Relaxed surfaces of Lu6Pt7Na (R-3)

Miller indices refer to the conventional cell with roughly a = 12.8 Å, c = 5.8 Å. A slab's termination, or an adsorbate's site, needn't be the most stable one. Unless it was free, the lattice is the bulk crystal's, which may come from another functional.

A (11-20) slab (24 Lu, 4 Na and 28 Pt atoms), relaxed in r2SCAN:
56
Lattice="5.8271 0 0 -1.9424 14.7221 0 0 0 27.9897" pbc="T T F"
Na 3.211 0.201 7.25
Pt -1.712 14.531 7.881
Lu -0.664 12.126 8.543
Lu 3.124 4.775 8.63
Pt 0.18 4.548 8.809
Pt 2.185 11.92 8.767
Lu 1.016 1.98 9.354
Lu 3.054 9.353 9.4
Pt 3.886 2.247 9.649
Pt 0.111 9.607 9.695
Lu 0.742 6.873 10.189
Lu 2.824 14.195 10.236
Pt 3.688 6.777 10.514
Pt -0.034 14.131 10.523
Pt 2.095 4.24 11.133
Pt 4.114 11.604 11.067
Lu 5.004 4.171 11.411
Lu 1.2 11.533 11.395
Pt -0.058 1.411 12.013
Pt 1.886 8.748 12.017
Lu 2.809 1.653 12.227
Lu -1.079 9.029 12.253
Pt -0.094 6.506 12.986
Lu 2.789 6.206 13.128
Lu -1.054 13.571 13.107
Pt 1.893 13.863 13.055
Na 0.945 3.671 13.993
Pt 3.85 3.672 14.013
Pt 0.035 11.05 13.977
Na 2.939 11.051 13.996
Pt 1.992 0.859 14.934
Lu 4.939 1.151 14.883
Lu 1.096 8.516 14.862
Pt 3.979 8.216 15.004
Lu 4.963 5.693 15.737
Lu 1.076 13.069 15.763
Pt 1.998 5.974 15.972
Pt 3.943 13.311 15.977
Lu 2.685 3.189 16.595
Lu -1.119 10.552 16.579
Pt -0.229 3.118 16.923
Pt 1.789 10.483 16.856
Pt 3.918 0.592 17.466
Pt 0.197 7.945 17.475
Lu 1.061 0.527 17.754
Lu 3.143 7.849 17.801
Pt 3.774 5.115 18.295
Pt -0.001 12.475 18.341
Lu 0.831 5.369 18.59
Lu 2.869 12.742 18.636
Pt 1.7 2.802 19.223
Pt 3.704 10.174 19.181
Lu 4.549 2.597 19.447
Lu 0.761 9.947 19.36
Pt 5.597 0.192 20.109
Na 0.673 14.521 20.74

A (11-20) slab (12 Lu, 2 Na and 14 Pt atoms), relaxed in r2SCAN with the first 11 atoms held:
28
Lattice="5.8271 0 0 1.9424 7.3611 0 0 0 27.1249" pbc="T T F"
Lu 4.987 4.193 11.377
Pt 5.72 1.418 12.03
Lu 2.783 1.67 12.242
Pt 5.72 6.514 13.018
Lu 2.783 6.204 13.13
Na 0.971 3.681 13.995
Pt 3.885 3.681 13.995
Lu 4.987 1.157 14.86
Pt 2.05 0.847 14.971
Lu 4.987 5.691 15.748
Pt 2.05 5.943 15.96
Na 3.151 0.183 7.279
Pt 2.123 7.181 7.902
Lu 3.129 4.754 8.56
Pt 5.978 4.628 8.759
Lu 0.953 2.021 9.35
Pt 3.831 2.209 9.671
Lu 6.656 6.85 10.254
Pt 3.784 6.794 10.528
Pt 2.078 4.26 11.099
Lu 2.732 3.167 16.565
Pt 5.643 3.115 16.895
Pt 4.087 0.563 17.466
Lu 1.212 0.471 17.807
Pt 3.79 5.052 18.31
Lu 6.666 5.367 18.581
Pt 1.723 2.835 19.183
Lu 4.601 2.536 19.375

A (10-10) slab (18 Lu, 3 Na and 21 Pt atoms), relaxed in r2SCAN with the first 14 atoms held:
42
Lattice="5.8271 0 0 0 12.7497 0 0 0 25.9407" pbc="T T F"
Lu 0.841 4.622 11.301
Pt 3.778 4.41 11.552
Lu 3.044 7.24 11.813
Pt 0.107 7.351 12.123
Pt 2.05 9.808 12.4
Lu 4.987 10.132 12.458
Na 0.971 0 12.97
Pt 3.885 0 12.97
Lu 2.783 2.618 13.483
Pt 5.72 2.942 13.541
Pt 1.835 5.398 13.818
Lu 4.725 5.51 14.127
Pt 3.992 8.34 14.389
Lu 1.102 8.128 14.64
Lu 4.561 10.96 7.798
Pt 1.68 11.021 8.007
Lu 0.928 0.919 8.21
Pt 3.833 0.873 8.524
Na 4.852 6.534 8.696
Lu 3.008 3.709 8.826
Pt 0.051 3.453 8.911
Pt 1.952 6.297 9.467
Lu 1.01 8.983 9.772
Pt 3.926 9.303 9.945
Pt 5.65 11.81 10.194
Lu 2.73 11.876 10.489
Pt 2.014 1.954 10.727
Lu 4.934 1.756 10.964
Lu 2.835 10.994 14.977
Pt 5.756 10.796 15.214
Lu 5.039 0.873 15.452
Pt 2.12 0.94 15.747
Pt 3.843 3.447 15.996
Lu 0.932 3.766 16.169
Pt 5.817 6.452 16.474
Pt 1.891 9.296 17.03
Lu 4.762 9.041 17.115
Na 2.918 6.215 17.245
Pt 3.937 11.877 17.417
Lu 1.015 11.831 17.731
Pt 0.263 1.729 17.934
Lu 3.209 1.79 18.143

A (14-50) slab (30 Lu, 5 Na and 35 Pt atoms), relaxed in r2SCAN:
70
Lattice="5.8271 0 0 1.9424 19.4756 0 0 0 25.2541" pbc="T T F"
Na 2.897 8.379 7.05
Lu 2.811 0.024 7.767
Lu 4.952 2.68 7.773
Lu 1.05 5.623 7.828
Lu 4.875 11.03 7.842
Pt 3.731 13.761 7.847
Pt 3.957 5.301 7.95
Pt 5.819 8.322 7.92
Lu 3.07 16.577 7.944
Pt 1.922 11.457 7.974
Lu 6.552 14.047 7.968
Pt 5.931 16.849 7.961
Pt 1.994 2.81 8.062
Pt 7.71 19.353 8.093
Pt 3.799 1.28 10.037
Pt 5.923 4.238 10.023
Lu 4.601 7.073 10.019
Lu 1.229 9.625 10.005
Pt 5.963 12.311 10.219
Pt 1.949 15.315 10.213
Pt 3.837 18.233 10.218
Lu 0.87 1.416 10.322
Lu 3.021 4.102 10.307
Pt 1.745 6.779 10.34
Pt 4.088 9.911 10.343
Lu 3.08 12.664 10.255
Na 4.854 15.332 10.305
Lu 6.733 17.978 10.321
Pt 5.713 8.239 12.355
Pt 2.049 11.206 12.419
Lu 6.652 13.974 12.536
Pt 1.942 2.782 12.627
Na 4.856 2.782 12.627
Lu 0.808 5.454 12.6
Pt 3.74 5.774 12.582
Lu 3.054 16.632 12.597
Lu 3.077 0.111 12.655
Lu 2.773 8.408 12.658
Lu 5.002 11.066 12.718
Pt 2.087 19.266 12.673
Pt 3.778 13.834 12.835
Pt 5.941 16.801 12.9
Lu 0.864 1.463 14.947
Lu 3.014 4.149 14.933
Lu 4.921 7.062 14.933
Na 0.973 9.708 14.949
Pt 1.739 15.129 14.911
Pt 4.083 18.261 14.914
Pt 1.99 6.807 15.036
Pt 3.878 9.725 15.041
Lu 2.747 12.376 14.999
Pt 5.691 12.729 15.035
Pt 3.789 1.326 15.231
Pt 5.913 4.285 15.217
Lu 4.598 15.415 15.249
Lu 7.053 17.967 15.235
Pt 1.891 2.755 17.192
Pt 3.944 5.687 17.161
Pt 5.755 0.264 17.305
Pt 5.724 8.191 17.293
Lu 2.758 8.463 17.31
Lu 5.102 10.993 17.286
Pt 3.905 13.583 17.28
Pt 5.835 16.718 17.334
Pt 2.097 11.279 17.408
Lu 6.779 14.01 17.412
Lu 4.777 19.417 17.426
Lu 4.759 2.884 17.481
Lu 1.074 5.541 17.487
Na 2.93 16.661 18.204

A (3-2-12) slab (30 Lu, 5 Na and 35 Pt atoms), relaxed in r2SCAN:
70
Lattice="8.3233 0 0 2.7197 13.7519 0 0 0 25.2173" pbc="T T F"
Na 5.517 6.886 7.302
Lu 5.56 0.874 7.773
Lu 8.163 8.855 7.839
Lu 2.699 10.829 7.751
Pt 2.814 2.049 7.895
Lu 8.376 2.882 7.947
Lu 2.839 4.975 7.893
Pt 5.492 3.661 7.97
Pt 8.516 5.871 8.013
Pt 2.464 7.896 7.978
Pt 10.983 13.726 7.988
Pt 5.533 10.08 8.052
Pt 8.224 11.747 8.125
Lu 5.418 12.886 8.07
Lu 6.794 4.989 10.022
Pt 9.715 9.891 10.043
Pt 6.892 7.863 10.128
Lu 4.15 8.69 10.056
Pt 6.747 1.977 10.175
Lu 4.012 2.845 10.217
Pt 1.35 4.09 10.2
Pt 4.025 11.551 10.23
Na 1.34 0.974 10.268
Lu 9.75 12.828 10.292
Pt 7.05 13.707 10.254
Pt 4.009 5.796 10.364
Lu 9.616 6.952 10.356
Lu 6.927 10.747 10.392
Pt 5.599 3.974 12.382
Lu 8.299 2.809 12.457
Pt 8.256 5.611 12.542
Lu 5.367 12.793 12.494
Pt 2.72 1.931 12.609
Lu 5.626 6.942 12.609
Pt 2.938 7.764 12.629
Na 8.241 8.807 12.609
Pt 5.221 9.851 12.588
Lu 2.533 10.672 12.608
Lu 2.792 4.821 12.723
Pt 8.226 12.003 12.675
Lu 5.464 1.053 12.76
Pt 10.883 13.64 12.836
Lu 9.555 6.868 14.825
Na 4.099 2.889 14.949
Lu 6.732 4.787 14.925
Lu 6.866 10.663 14.861
Pt 4.15 11.819 14.854
Lu 1.427 1.018 15
Pt 7.015 1.886 15.043
Pt 1.109 3.907 14.963
Pt 4.134 6.063 14.987
Pt 6.809 13.524 15.017
Pt 9.59 9.751 15.089
Pt 6.768 7.724 15.174
Lu 4.009 8.925 15.161
Lu 9.688 12.625 15.195
Lu 2.741 4.729 17.147
Pt 8.258 5.867 17.092
Pt 8.27 0.202 17.247
Pt 5.5 3.888 17.229
Pt 2.626 7.534 17.166
Pt 5.695 9.718 17.239
Pt 7.967 11.744 17.205
Lu 5.387 0.981 17.27
Pt 2.625 1.813 17.322
Lu 5.32 12.639 17.324
Lu 8.203 2.989 17.445
Lu 8.319 8.76 17.379
Lu 5.46 6.785 17.466
Na 2.643 10.728 17.916

A (41-50) slab (30 Lu, 5 Na and 35 Pt atoms), relaxed in r2SCAN with the first 30 atoms held:
70
Lattice="5.8271 0 0 -1.9424 19.4756 0 0 0 28.82" pbc="T T F"
Pt 3.778 8.345 11.912
Pt 0.107 15.303 12.089
Lu 3.044 15.611 12.207
Lu 0.841 3.463 12.439
Pt 3.778 3.207 12.646
Pt -0.107 10.705 12.648
Lu 2.783 10.757 12.973
Na -0.971 18.084 13.205
Pt 1.942 18.084 13.205
Lu 3.044 5.937 13.437
Pt 0.107 5.988 13.762
Pt 2.05 13.486 13.765
Lu -0.841 13.23 13.972
Lu 2.783 1.083 14.204
Pt -0.107 1.39 14.322
Pt 2.05 8.348 14.498
Lu -0.841 8.655 14.616
Lu 0.841 15.983 14.848
Pt 1.835 3.75 15.058
Pt 3.778 15.727 15.055
Lu 4.725 3.801 15.383
Na 0.971 11.129 15.615
Pt 3.885 11.129 15.615
Lu 3.044 18.457 15.847
Pt 3.992 6.531 16.174
Pt 0.107 18.508 16.172
Lu 1.102 6.275 16.381
Lu 2.783 13.603 16.613
Pt -0.107 13.91 16.731
Pt 3.992 1.392 16.908
Lu 2.578 17.34 7.789
Na 2.654 12.591 7.981
Pt -0.301 17.354 8.007
Lu 0.898 0.439 8.711
Pt -0.2 12.477 8.694
Pt 3.798 0.339 9.008
Lu -0.995 15.013 9.348
Pt 1.95 15.316 9.592
Lu 2.976 3.057 9.841
Pt 0.015 2.796 9.876
Lu 4.628 10.386 10.097
Na 4.83 5.832 10.204
Pt 3.671 17.72 10.304
Pt 1.779 10.285 10.355
Lu 0.755 17.711 10.609
Pt 1.93 5.479 10.959
Lu 1.108 12.894 11.026
Pt 3.981 12.938 11.318
Pt 1.986 0.96 11.378
Lu 4.912 0.73 11.569
Lu 0.925 8.031 11.785
Lu 1.03 1.725 17.023
Lu 2.862 9.009 17.251
Pt -0.035 8.765 17.445
Pt 1.728 16.28 17.522
Pt 0.005 4.261 17.864
Lu -1.207 16.306 17.856
Lu -0.723 11.484 18.198
Pt -1.752 18.968 18.429
Pt 2.189 11.514 18.527
Na 2.936 3.906 18.633
Lu 1.199 18.8 18.675
Pt 1.933 6.953 18.948
Lu 4.799 6.68 18.986
Pt 3.995 13.842 19.22
Lu 1.106 14.193 19.42
Pt 3.979 9.394 19.811
Lu 1.049 9.311 20.123
Pt 0.343 11.912 20.794
Lu 3.294 11.843 21.046

A (21-30) slab (48 Lu, 8 Na and 56 Pt atoms), relaxed in r2SCAN with the first 58 atoms held:
112
Lattice="5.8271 0 0 0 33.7327 0 0 0 29.2811" pbc="T T F"
Pt 1.942 4.819 11.858
Na 4.856 4.819 11.858
Lu 4.987 29.017 11.908
Lu 4.987 33.638 11.923
Pt 1.835 9.45 11.962
Pt 1.835 14.64 11.97
Lu 4.725 24.104 11.973
Pt 2.05 19.271 12.073
Pt 3.778 16.871 13.035
Lu 1.102 12.039 13.135
Pt 3.992 21.502 13.138
Pt 3.992 26.692 13.146
Lu 0.841 2.504 13.184
Lu 0.841 7.125 13.2
Na 0.971 31.323 13.249
Pt 3.885 31.323 13.249
Lu 1.102 21.789 13.299
Lu 1.102 26.409 13.314
Pt 3.778 2.221 13.353
Pt 3.778 7.412 13.361
Lu 0.841 16.875 13.364
Pt 3.992 12.043 13.464
Pt 5.72 9.642 14.426
Lu 3.044 4.81 14.526
Pt 0.107 14.273 14.529
Pt 0.107 19.464 14.537
Pt 0 24.095 14.641
Na 2.914 24.095 14.641
Lu 2.783 29.009 14.576
Lu 2.783 33.629 14.591
Lu 3.044 14.561 14.69
Lu 3.044 19.181 14.706
Pt 5.72 28.726 14.744
Pt 5.72 0.184 14.752
Lu 2.783 9.647 14.755
Pt 0.107 4.814 14.855
Pt 1.835 2.414 15.817
Pt 2.05 7.045 15.92
Pt 2.05 12.235 15.928
Lu 4.987 31.314 15.917
Pt 1.942 16.866 16.032
Na 4.856 16.866 16.032
Lu 4.725 21.78 15.967
Lu 4.725 26.401 15.982
Lu 4.725 2.418 16.146
Lu 4.987 7.332 16.081
Lu 4.987 11.953 16.097
Pt 1.835 21.497 16.135
Pt 1.835 26.688 16.143
Pt 2.05 31.319 16.246
Pt 3.778 28.918 17.208
Pt 3.992 5.007 17.319
Lu 1.102 24.086 17.308
Pt 3.992 33.549 17.312
Na 0.971 9.638 17.423
Pt 3.885 9.638 17.423
Lu 0.841 14.552 17.358
Lu 0.841 19.172 17.373
Na 4.588 26.605 7.321
Lu 4.524 31.356 7.776
Pt 1.729 26.393 8.001
Pt 1.652 31.318 7.99
Na 0.736 19.419 8.679
Lu 0.939 0.028 9.042
Lu 0.941 28.823 8.99
Lu 0.747 24.117 9.093
Pt 3.725 24.04 9.325
Pt 3.887 29.091 9.278
Pt 3.836 33.636 9.344
Pt 3.712 19.174 9.364
Na 2.651 12.127 10.048
Pt 5.626 31.357 10.308
Lu 2.925 21.589 10.396
Lu 3.029 26.502 10.371
Pt 0.035 2.18 10.548
Lu 2.974 2.48 10.531
Lu 2.676 16.935 10.469
Pt 0.074 26.497 10.633
Lu 2.712 31.321 10.623
Pt 5.662 16.787 10.705
Pt 0.047 21.832 10.667
Pt 5.634 11.974 10.765
Lu 5.005 19.271 11.743
Pt 1.797 24.123 11.681
Pt 2.002 28.732 11.748
Pt 2.049 0.188 11.768
Lu 4.655 9.694 11.839
Lu 4.768 14.357 11.787
Lu 1.185 4.732 17.386
Lu 1.108 0.125 17.454
Pt 3.783 14.253 17.508
Pt 3.809 19.514 17.57
Pt 4.033 24.091 17.61
Lu 0.774 28.906 17.588
Pt 0.215 31.483 18.532
Lu 3.152 16.865 18.635
Pt 0.074 26.288 18.631
Lu 2.848 11.965 18.745
Pt 5.788 12.284 18.748
Pt 5.622 21.706 18.661
Lu 3.037 26.624 18.82
Lu 3.17 31.23 18.758
Pt 0.237 16.852 18.985
Lu 2.671 21.688 19.007
Pt 1.999 14.547 19.926
Pt 2.141 24.268 19.92
Pt 2.058 19.043 19.995
Lu 4.888 14.45 20.248
Lu 5.004 19.385 20.245
Lu 5.084 24.012 20.157
Pt 4.219 16.936 21.273
Lu 1.352 16.794 21.514
